Relaxed structures from a DFT study of an N dangling bond (backed by two Si) near the interface of SiO2 on Si3N4 (model 2)

They can include metastable forms and reference structures, such as a clean host or a free molecule. Learned potentials proposed many of the starting structures, and made any amorphous part.

A periodic cell (H16N81O72Si94, charge -1), relaxed in r2SCAN:
263
Lattice="11.3 0 0 0 11.3 0 -0.2279 0.9257 25.4412" pbc="T T T"
Si 1.536 0.639 0.133
O 9.883 2.14 0.078
O 3.111 3.366 0.092
O 10.54 9.227 0.116
H 2.469 9.152 0.671
N 7.168 5.288 0.808
N 2.122 5.793 0.837
O 10.714 6.529 0.81
Si 8.723 1.297 0.883
O 2.929 0.927 0.957
H 2.629 6.626 1.123
N 0.357 0.129 1.234
N 7.367 2.383 1.315
N 6.983 8.368 1.251
Si 0.271 9.673 1.303
Si 3.108 2.471 1.454
N 1.889 9.076 1.499
N 9.597 4.242 1.554
Si 7.433 6.788 1.61
H 5.689 0.461 1.845
Si 7.869 4.01 1.778
N 1.588 3.004 2.197
Si 1.763 4.819 2.209
Si 10.222 5.756 2.19
Si 6.03 1.802 2.354
N 9.233 0.836 2.482
N 4.498 2.734 2.466
Si 6.063 8.342 2.639
N 8.839 6.587 2.737
Si 10.813 0.171 2.752
N 10.819 9.743 2.83
N 0.413 5.565 3.031
H 5.573 5.963 2.976
N 6.357 6.6 3.002
N 4.401 8.743 2.955
Si 2.779 9.252 2.992
H 10.073 9.13 3.128
H 2.755 0.329 3.215
N 7.471 4.271 3.458
N 2.791 4.887 3.576
N 2.93 10.819 3.784
N 6.802 1.741 3.932
Si 1.108 2.447 3.871
Si 3.815 3.519 3.927
Si 8.465 1.233 3.978
Si 7.926 5.838 4.036
N 0.297 0.924 4.088
N 1.994 8.27 4.178
H 1.024 8.57 4.267
N 6.499 8.936 4.276
Si 1.234 5.073 4.483
N 2.67 2.405 4.578
Si 4.826 8.752 4.647
Si 6.723 3.339 4.693
N 0.34 3.639 4.875
N 9.193 2.448 5.017
N 5.061 3.744 5.072
N 9.493 5.486 5.134
N 8.859 11.273 5.17
N 4.249 7.195 5.265
Si 3.37 11.128 5.441
Si 10.036 3.891 5.549
N 7.027 6.375 5.497
Si 2.587 7.417 5.517
Si 7.295 8.127 5.533
N 8.982 8.241 5.576
Si 0.42 0.264 5.762
N 1.767 5.903 5.812
N 4.248 9.767 5.879
Si 9.45 9.849 5.946
N 11.195 9.903 5.923
N 4.285 1.102 6.214
Si 2.847 2.021 6.224
N 7.358 3.78 6.244
N 1.98 0.488 6.311
Si 9.214 1.287 6.267
Si 5.47 6.721 6.296
Si 9.582 6.754 6.337
Si 4.868 3.859 6.836
N 10.771 1.163 6.907
N 6.211 8.224 6.887
N 11.022 7.209 7.132
N 2.064 8.031 7.076
Si 0.513 8.803 7.134
N 3.186 3.461 7.159
Si 7.252 5.239 7.214
Si 1.257 6.455 7.323
Si 5.281 9.601 7.277
N 10.183 3.831 7.387
N 5.444 5.425 7.373
N 8.781 10.049 7.521
N 8.198 1.456 7.615
N 6.116 11.064 7.561
Si 5.023 1.083 7.74
Si 7.299 2.882 7.732
N 8.632 6.192 7.659
N 5.63 2.652 7.846
Si 10.834 2.394 8.1
Si 7.699 11.193 8.133
H 8.98 9.292 8.165
H 11.066 10.475 8.54
N 1.121 2.657 8.636
Si 2.362 3.802 8.605
Si 9.273 4.846 8.555
N 0.119 9.529 8.607
N 7.718 4.168 8.721
N 1.814 5.484 8.673
N 4.504 9.411 8.747
H 4.021 8.525 8.927
N 4.235 0.829 9.307
H 7.74 11.05 9.559
N 10.345 1.919 9.819
N 10.092 5.253 10.02
Si 4.447 10.551 9.975
Si 2.185 6.415 10.065
N 3.668 7.289 10.071
Si 0.701 2.176 10.235
N 3.201 3.444 10.151
Si 0 8.841 10.151
H 4.563 6.864 10.267
N 1.333 7.844 10.428
Si 3.546 1.793 10.534
N 9.73 8.127 10.6
H 7.039 8.423 10.599
N 1.921 1.166 10.817
N 3.045 10.087 10.964
Si 9.62 6.515 11.055
Si 2.867 8.415 11.123
N 7.823 1.583 11.235
N 0.193 10.19 11.162
N 5.722 10.727 11.166
H 7.21 2.384 11.336
N 0.693 3.526 11.264
Si 9.482 2.004 11.359
Si 8.246 8.67 11.384
Si 2.27 3.99 11.526
Si 10.687 4.52 11.511
N 8.571 10.342 11.456
N 2.228 5.637 11.601
O 8.041 6.314 11.615
Si 1.678 10.976 11.557
Si 7.257 11.366 11.736
Si 10.113 10.647 12.026
N 4.39 1.63 12.129
N 9.499 3.515 12.186
N 10.404 0.996 12.427
O 4.624 5.374 12.424
N 10.702 6.052 12.352
Si 5.08 11.387 12.608
N 3.226 7.883 12.709
Si 3.247 6.201 12.842
O 2.653 3.41 12.979
O 7.019 3.932 12.964
N 8.147 8.259 13.108
Si 7.792 6.583 13.262
N 1.527 11.23 13.306
Si 5.716 4.764 13.444
H 3.571 8.528 13.402
N 6.616 11.414 13.394
Si 3.897 2.559 13.518
Si 8.561 3.898 13.542
O 4.046 10.536 13.498
N 10.278 10.16 13.673
Si -0.084 11.597 13.819
O 6.356 6.194 13.951
N 8.854 5.499 14.129
Si 10.389 6.286 14.062
O 4.921 3.597 14.266
Si 9.159 9.058 14.276
Si 2.868 11.297 14.324
O 2.878 5.781 14.369
O 3.419 1.501 14.637
O 8.755 2.803 14.737
O 10.069 7.76 14.737
O 0.301 5.702 14.96
Si 6.909 11.01 15.041
O 0.05 0.919 15.28
O 8.15 9.934 15.256
Si 1.802 5.558 15.552
O 5.59 10.325 15.714
O 2.855 10.551 15.754
O 7.125 1.099 15.895
Si 8.265 2.214 16.175
O 1.869 4.053 16.154
Si 4.23 10.145 16.553
O 2.167 6.644 16.701
Si 10.954 0.882 16.853
O 9.409 1.342 16.945
O 4.028 8.589 16.914
O 7.811 3.512 17.068
O 3.024 2.009 17.326
Si 1.785 3.03 17.401
O 9.01 5.959 17.404
O 0.46 2.113 17.498
O 10.666 8.087 17.53
O 0.044 10.716 17.48
Si 2.949 7.663 17.686
O 4.315 11.058 17.883
Si 7.895 4.882 17.954
O 6.406 5.562 18.073
Si 0.238 9.273 18.246
Si 10.109 6.763 18.303
O 1.79 8.682 18.32
Si 3.748 1.138 18.47
O 0.1 5.863 18.731
O 3.943 6.777 18.663
O 1.817 3.87 18.774
O 4.947 2.063 19.036
Si 5.259 5.948 19.187
O 8.482 4.559 19.425
O 2.704 0.823 19.685
Si 0.851 4.778 19.69
O 9.41 7.283 19.678
O 10.85 9.468 19.725
O 4.696 4.566 19.827
O 8.781 2.111 20.09
Si 4.954 3.06 20.315
O 10.939 3.857 20.301
Si 9.334 3.633 20.433
O 6.02 6.745 20.388
Si 9.878 8.502 20.637
O 1.894 5.446 20.733
O 6.437 11.747 20.755
Si 7.486 1.671 20.976
O 6.438 2.94 20.972
Si 2.94 1.141 21.264
O 3.743 2.581 21.315
O 8.53 9.151 21.258
O 10.8 7.939 21.843
O 3.984 11.333 21.849
O 8.938 4.003 21.95
Si 5.92 6.497 22
O 1.523 1.101 22.052
Si 2.669 6.027 22.061
Si 5.576 11.302 22.103
O 4.295 6.236 22.2
O 2.125 7.546 22.15
O 8.179 1.299 22.396
O 6.111 9.83 22.36
O 1.123 9.92 22.536
O 6.65 5.179 22.557
Si 7.531 9.093 22.561
O 6.889 7.599 22.748
Si 0.835 8.348 22.665
Si 0.789 11.385 23.122
Si 7.925 4.402 23.152
O 2.137 5.027 23.212
O 5.896 0.915 23.422
O 10.484 11.515 23.388
O 8.403 9.801 23.746
Si 7.363 1.541 23.785
O 7.244 3.14 23.904
O 8.826 5.19 24.247
O 0.62 7.98 24.204
O 1.044 2.808 24.537
Si 9.356 10.927 24.485
Si 1.561 4.357 24.564
O 1.535 11.597 24.556
N 0.148 5.255 25.023
N 8.281 0.913 25.099
H 7.138 6.134 25.262
Si 9.87 4.671 25.437
Si 0.451 6.927 25.394

A periodic cell (H16N81O72Si94, charge +2, net moment 1 μB), relaxed in r2SCAN:
263
Lattice="11.3 0 0 0 11.3 0 -0.2279 0.9257 25.4412" pbc="T T T"
H 6.572 4.955 0.039
Si 1.512 0.633 0.127
O 9.873 2.103 0.116
O 3.09 3.4 0.131
O 10.46 9.223 0.139
H 2.416 9.176 0.674
N 7.261 5.118 0.757
O 10.65 6.507 0.798
Si 8.711 1.234 0.875
N 2.071 5.862 0.869
O 2.9 0.92 0.976
N 6.567 7.988 1.101
N 0.327 0.138 1.243
H 2.378 6.759 1.248
N 7.339 2.305 1.349
Si 0.213 9.687 1.284
Si 3.08 2.465 1.458
N 1.823 9.077 1.492
N 9.607 4.184 1.583
Si 7.466 6.566 1.551
Si 7.909 3.879 1.794
H 5.074 6.378 1.812
H 5.65 0.405 1.925
N 1.565 3.003 2.216
Si 1.726 4.818 2.193
Si 10.215 5.708 2.155
N 5.872 6.848 2.238
Si 5.996 1.764 2.389
N 9.204 0.81 2.507
N 4.483 2.718 2.477
Si 5.844 8.57 2.547
N 8.735 6.523 2.716
Si 10.804 0.179 2.764
N 10.823 9.755 2.846
N 4.277 8.941 2.944
N 0.371 5.566 3.046
Si 2.621 9.336 3.007
H 2.737 0.397 3.24
H 10.144 9.124 3.243
N 7.476 4.26 3.467
N 2.766 4.893 3.562
N 2.794 10.879 3.822
Si 1.099 2.449 3.878
Si 3.792 3.524 3.92
Si 8.447 1.211 3.998
N 6.783 1.734 3.969
N 0.255 0.949 4.114
N 6.476 8.979 4.069
Si 8.163 5.664 4.151
N 1.938 8.299 4.192
H 0.969 8.583 4.334
Si 1.228 5.079 4.483
N 2.658 2.416 4.595
Si 4.788 8.801 4.632
Si 6.698 3.328 4.709
N 0.345 3.64 4.896
N 9.156 2.456 5.066
N 5.05 3.767 5.063
N 6.983 6.461 5.098
N 9.548 5.46 5.188
N 4.236 7.212 5.159
N 8.827 11.265 5.2
Si 7.326 8.14 5.299
Si 2.574 7.424 5.501
N 9 8.243 5.503
Si 3.328 11.158 5.462
Si 10.086 3.845 5.617
Si 0.407 0.277 5.781
N 1.758 5.915 5.807
N 4.236 9.798 5.866
N 11.195 9.91 5.93
Si 9.455 9.847 5.966
Si 5.541 6.695 6.087
N 4.261 1.127 6.218
Si 2.819 2.049 6.249
Si 9.192 1.262 6.308
N 7.355 3.786 6.273
N 1.96 0.512 6.351
Si 9.566 6.79 6.372
N 6.231 8.239 6.639
Si 4.839 3.867 6.813
N 10.755 1.172 6.918
N 2.064 8.035 7.062
Si 0.52 8.816 7.148
N 3.179 3.495 7.158
N 11.009 7.216 7.153
Si 5.324 9.584 7.231
N 5.479 5.467 7.268
Si 1.263 6.46 7.332
N 10.166 3.82 7.419
Si 7.202 5.171 7.415
N 8.784 10.02 7.534
N 6.137 11.069 7.473
N 8.566 6.181 7.637
Si 5.027 1.068 7.729
N 8.197 1.433 7.668
N 5.628 2.663 7.82
Si 7.304 2.84 7.771
Si 10.838 2.377 8.143
Si 7.686 11.149 8.148
H 9.125 9.369 8.233
N 1.135 2.646 8.626
Si 2.363 3.804 8.624
Si 9.29 4.851 8.582
N 0.113 9.528 8.613
H 11.186 10.513 8.588
N 1.818 5.486 8.67
N 7.713 4.144 8.769
N 4.663 9.351 8.751
H 4.193 8.456 8.965
N 4.284 0.803 9.293
H 7.675 10.975 9.568
N 10.365 1.912 9.825
N 10.102 5.261 10.018
Si 4.517 10.519 9.976
N 3.227 3.435 10.138
Si 2.208 6.409 10.068
N 3.707 7.267 10.067
Si 0.729 2.161 10.245
Si 0.025 8.832 10.167
H 4.58 6.824 10.325
N 1.37 7.844 10.404
Si 3.583 1.78 10.537
N 9.76 8.125 10.594
H 7.077 8.435 10.583
N 1.958 1.149 10.794
N 3.087 10.073 10.922
Si 9.64 6.523 11.075
Si 2.902 8.407 11.119
N 7.845 1.583 11.237
N 0.721 3.53 11.243
N 0.236 10.183 11.163
N 5.766 10.723 11.168
Si 9.503 2.002 11.378
H 7.242 2.377 11.428
Si 8.273 8.679 11.386
N 8.614 10.353 11.437
Si 2.302 3.982 11.53
Si 10.713 4.516 11.523
N 2.251 5.633 11.595
O 8.063 6.326 11.607
Si 1.727 10.964 11.561
Si 7.295 11.362 11.762
Si 10.154 10.65 12.022
N 4.424 1.624 12.113
N 9.523 3.517 12.185
N 10.458 1 12.415
O 4.636 5.375 12.416
N 10.73 6.047 12.352
Si 5.11 11.381 12.613
N 3.245 7.882 12.702
O 7.044 3.947 12.941
Si 3.265 6.2 12.861
O 2.676 3.387 12.971
N 8.175 8.271 13.101
Si 7.808 6.597 13.262
N 1.566 11.223 13.299
Si 5.737 4.769 13.436
H 3.583 8.528 13.399
N 6.645 11.409 13.399
Si 3.93 2.552 13.519
Si 8.576 3.903 13.55
O 4.067 10.521 13.474
N 10.297 10.175 13.668
Si -0.037 11.601 13.831
O 6.373 6.202 13.937
N 8.88 5.513 14.111
Si 10.418 6.293 14.081
O 4.95 3.595 14.25
Si 9.178 9.066 14.287
Si 2.906 11.281 14.332
O 2.888 5.77 14.369
O 3.468 1.483 14.626
O 8.766 2.803 14.727
O 10.102 7.775 14.724
O 0.325 5.697 14.958
Si 6.924 11.012 15.064
O 0.091 0.923 15.282
O 8.175 9.941 15.255
Si 1.822 5.551 15.573
O 5.604 10.319 15.71
O 2.882 10.532 15.749
O 7.135 1.108 15.888
Si 8.281 2.216 16.178
O 1.886 4.044 16.157
Si 4.252 10.132 16.571
O 2.184 6.644 16.705
Si 10.975 0.879 16.86
O 9.426 1.333 16.924
O 4.048 8.579 16.927
O 7.825 3.514 17.057
O 3.035 2.007 17.332
Si 1.795 3.028 17.414
O 9.009 5.958 17.396
O 0.469 2.114 17.506
O 10.673 8.084 17.524
O 0.06 10.71 17.469
Si 2.961 7.661 17.701
O 4.329 11.056 17.888
Si 7.895 4.882 17.951
O 6.402 5.549 18.067
Si 0.247 9.268 18.241
Si 10.103 6.766 18.298
O 1.799 8.679 18.324
Si 3.755 1.134 18.477
O 0.089 5.865 18.741
O 3.945 6.772 18.681
O 1.817 3.876 18.781
O 4.951 2.053 19.058
Si 5.261 5.934 19.185
O 8.477 4.554 19.423
O 2.701 0.819 19.687
Si 0.84 4.777 19.692
O 9.387 7.295 19.663
O 10.852 9.47 19.719
O 4.694 4.561 19.841
O 8.774 2.104 20.106
Si 4.948 3.056 20.329
O 10.932 3.856 20.316
Si 9.328 3.63 20.43
O 6.037 6.717 20.391
Si 9.867 8.51 20.615
O 1.881 5.444 20.745
O 6.432 11.739 20.775
Si 7.478 1.668 20.983
O 6.427 2.933 21.009
Si 2.931 1.143 21.262
O 3.732 2.58 21.33
O 8.529 9.172 21.26
O 10.781 7.936 21.828
O 3.963 11.331 21.866
O 8.914 3.998 21.95
Si 2.668 6.029 22.05
Si 5.917 6.483 21.995
O 1.515 1.105 22.066
Si 5.554 11.3 22.106
O 4.291 6.238 22.21
O 2.115 7.54 22.184
O 8.166 1.294 22.418
O 6.091 9.831 22.389
Si 7.512 9.085 22.534
O 1.109 9.912 22.545
O 6.625 5.179 22.625
Si 0.81 8.34 22.646
O 6.88 7.595 22.743
Si 0.78 11.379 23.106
Si 7.922 4.398 23.158
O 2.146 5.036 23.227
O 5.868 0.913 23.442
O 10.47 11.505 23.393
Si 7.33 1.544 23.782
O 8.363 9.772 23.77
O 7.257 3.141 23.956
O 8.868 5.157 24.247
O 0.554 7.982 24.196
Si 9.331 10.915 24.443
O 1.044 2.812 24.552
Si 1.563 4.358 24.552
O 1.494 11.583 24.572
N 0.155 5.239 25.062
N 8.234 12.171 25.115
Si 9.875 4.629 25.423
Si 0.413 6.925 25.369

A periodic cell (H16N81O72Si94, charge +3), relaxed in r2SCAN:
263
Lattice="11.3 0 0 0 11.3 0 -0.2279 0.9257 25.4412" pbc="T T T"
Si 1.517 0.631 0.12
O 9.882 2.1 0.122
O 3.092 3.407 0.132
O 10.457 9.224 0.14
H 2.419 9.177 0.666
N 7.255 5.123 0.763
O 10.652 6.511 0.798
Si 8.714 1.23 0.867
N 2.071 5.872 0.865
O 2.903 0.92 0.979
N 6.58 8.006 1.099
N 0.337 0.137 1.244
H 2.383 6.77 1.236
Si 0.215 9.686 1.274
N 7.345 2.303 1.35
Si 3.091 2.465 1.449
Si 7.468 6.575 1.544
N 1.827 9.073 1.485
N 9.609 4.183 1.585
Si 7.911 3.88 1.789
H 5.076 6.399 1.783
H 5.656 0.4 1.926
Si 10.213 5.709 2.148
N 1.577 3.009 2.224
Si 1.726 4.825 2.18
N 5.868 6.865 2.225
Si 6.005 1.761 2.384
N 9.208 0.804 2.505
N 4.488 2.713 2.477
Si 5.853 8.584 2.542
N 8.733 6.526 2.716
Si 10.807 0.173 2.757
N 10.832 9.748 2.845
N 4.282 8.962 2.948
N 0.371 5.564 3.043
Si 2.618 9.33 2.997
H 2.783 0.391 3.223
H 10.13 9.127 3.215
N 7.477 4.26 3.465
N 2.765 4.883 3.558
N 2.79 10.879 3.82
Si 1.103 2.446 3.877
Si 3.8 3.517 3.914
Si 8.451 1.206 3.992
N 6.787 1.731 3.97
N 0.263 0.943 4.113
Si 8.165 5.663 4.145
N 6.479 8.98 4.071
N 1.94 8.298 4.188
H 0.961 8.557 4.305
Si 1.224 5.077 4.477
N 2.663 2.411 4.595
Si 4.795 8.802 4.632
Si 6.702 3.327 4.704
N 0.349 3.637 4.896
N 9.166 2.451 5.063
N 5.051 3.762 5.063
N 6.986 6.458 5.101
N 9.551 5.457 5.187
N 4.239 7.212 5.152
N 8.832 11.261 5.199
Si 7.33 8.138 5.298
Si 2.576 7.422 5.495
N 9.003 8.239 5.504
Si 3.329 11.154 5.466
Si 10.087 3.843 5.613
Si 0.409 0.272 5.78
N 1.76 5.914 5.8
N 4.236 9.795 5.869
N 11.2 9.907 5.931
Si 9.459 9.842 5.962
Si 5.543 6.69 6.082
N 4.261 1.122 6.227
Si 2.821 2.05 6.248
Si 9.196 1.257 6.304
N 7.355 3.782 6.271
N 1.964 0.51 6.351
Si 9.569 6.786 6.369
N 6.23 8.235 6.639
Si 4.846 3.865 6.812
N 10.76 1.167 6.92
N 2.07 8.03 7.06
Si 0.526 8.812 7.144
N 3.185 3.491 7.163
N 11.012 7.214 7.153
Si 5.324 9.576 7.234
N 5.48 5.465 7.268
Si 1.266 6.457 7.326
N 10.172 3.818 7.42
Si 7.206 5.168 7.409
N 8.787 10.013 7.533
N 6.134 11.062 7.489
N 8.571 6.179 7.637
Si 5.03 1.067 7.737
N 8.2 1.427 7.666
N 5.632 2.659 7.824
Si 7.309 2.837 7.766
Si 10.839 2.373 8.14
Si 7.693 11.143 8.149
H 9.096 9.337 8.223
N 1.136 2.646 8.631
Si 2.366 3.804 8.624
Si 9.292 4.849 8.578
N 0.125 9.529 8.612
H 11.18 10.51 8.579
N 1.821 5.485 8.668
N 7.718 4.14 8.766
N 4.66 9.345 8.756
H 4.178 8.455 8.961
N 4.282 0.801 9.3
H 7.68 10.965 9.569
N 10.366 1.91 9.827
N 10.104 5.259 10.022
Si 4.513 10.515 9.98
N 3.225 3.439 10.143
Si 2.206 6.409 10.06
N 3.708 7.26 10.084
Si 0.729 2.159 10.246
Si 0.026 8.835 10.164
H 4.592 6.825 10.318
N 1.373 7.846 10.399
Si 3.587 1.784 10.546
N 9.766 8.127 10.595
H 7.08 8.446 10.576
N 1.962 1.15 10.798
N 3.087 10.071 10.925
Si 9.639 6.525 11.072
Si 2.898 8.407 11.129
N 7.843 1.584 11.248
N 0.239 10.181 11.166
N 5.765 10.732 11.168
N 0.718 3.525 11.252
Si 9.502 2.003 11.377
H 7.238 2.38 11.43
Si 8.274 8.681 11.385
N 8.616 10.356 11.439
Si 2.302 3.98 11.537
Si 10.708 4.511 11.525
N 2.238 5.636 11.594
O 8.062 6.337 11.6
Si 1.729 10.963 11.568
Si 7.295 11.362 11.768
Si 10.158 10.652 12.021
N 4.426 1.633 12.118
N 9.517 3.516 12.184
N 10.459 1.002 12.416
O 4.619 5.386 12.422
N 10.725 6.042 12.361
Si 5.105 11.389 12.617
N 3.225 7.886 12.714
O 7.037 3.958 12.932
Si 3.249 6.205 12.878
O 2.672 3.39 12.977
N 8.172 8.278 13.1
Si 7.802 6.606 13.255
N 1.562 11.226 13.303
Si 5.729 4.776 13.435
H 3.555 8.531 13.416
N 6.642 11.404 13.4
Si 3.928 2.558 13.529
Si 8.565 3.9 13.55
O 4.059 10.526 13.468
N 10.291 10.184 13.671
Si -0.037 11.61 13.841
O 6.371 6.208 13.931
N 8.881 5.519 14.094
Si 10.42 6.298 14.098
O 4.949 3.603 14.252
Si 9.168 9.07 14.293
Si 2.905 11.283 14.342
O 2.869 5.766 14.376
O 3.468 1.485 14.629
O 8.755 2.808 14.726
O 10.101 7.784 14.722
O 0.319 5.698 14.972
Si 6.916 11.014 15.078
O 0.09 0.932 15.287
O 8.171 9.947 15.256
Si 1.816 5.546 15.595
O 5.594 10.319 15.706
O 2.878 10.527 15.751
O 7.125 1.117 15.882
Si 8.275 2.222 16.186
O 1.877 4.036 16.162
Si 4.247 10.128 16.581
O 2.185 6.641 16.716
Si 10.969 0.879 16.871
O 9.417 1.327 16.916
O 4.045 8.575 16.926
O 7.822 3.52 17.055
O 3.024 1.997 17.332
Si 1.789 3.022 17.425
O 9.008 5.958 17.389
O 0.456 2.116 17.515
O 10.675 8.081 17.519
O 0.056 10.707 17.463
Si 2.961 7.662 17.714
O 4.329 11.057 17.889
Si 7.894 4.888 17.956
O 6.401 5.553 18.069
Si 0.244 9.266 18.243
Si 10.103 6.764 18.298
O 1.798 8.682 18.326
Si 3.752 1.134 18.482
O 0.088 5.861 18.737
O 3.947 6.777 18.692
O 1.817 3.874 18.787
O 4.947 2.057 19.055
Si 5.263 5.935 19.192
O 8.482 4.556 19.423
O 2.699 0.817 19.691
Si 0.838 4.777 19.697
O 9.384 7.294 19.658
O 10.845 9.471 19.716
O 4.692 4.562 19.841
O 8.773 2.105 20.105
Si 4.947 3.058 20.33
O 10.932 3.857 20.321
Si 9.328 3.63 20.433
O 6.044 6.713 20.397
Si 9.862 8.508 20.612
O 1.88 5.45 20.744
O 6.427 11.74 20.775
Si 7.475 1.667 20.981
O 6.427 2.935 21.009
Si 2.93 1.144 21.265
O 3.732 2.581 21.331
O 8.526 9.169 21.261
O 10.783 7.932 21.82
O 3.959 11.33 21.869
O 8.913 4 21.952
Si 2.671 6.034 22.047
Si 5.918 6.483 22.001
O 1.514 1.11 22.069
Si 5.551 11.299 22.106
O 4.292 6.238 22.21
O 2.118 7.545 22.186
O 8.164 1.294 22.418
O 6.09 9.83 22.389
Si 7.509 9.083 22.534
O 1.105 9.914 22.539
O 6.621 5.179 22.639
Si 0.809 8.342 22.638
O 6.88 7.594 22.751
Si 0.778 11.38 23.101
Si 7.92 4.395 23.159
O 2.145 5.041 23.226
O 5.865 0.911 23.445
O 10.47 11.508 23.396
Si 7.326 1.542 23.78
O 8.362 9.77 23.771
O 7.261 3.138 23.964
O 0.548 7.986 24.19
O 8.865 5.154 24.254
Si 9.329 10.913 24.438
Si 1.567 4.362 24.546
O 1.05 2.816 24.555
O 1.493 11.579 24.572
N 0.16 5.24 25.072
N 8.233 12.169 25.115
Si 9.878 4.626 25.421
H 6.403 5.885 25.429
Si 0.412 6.931 25.361
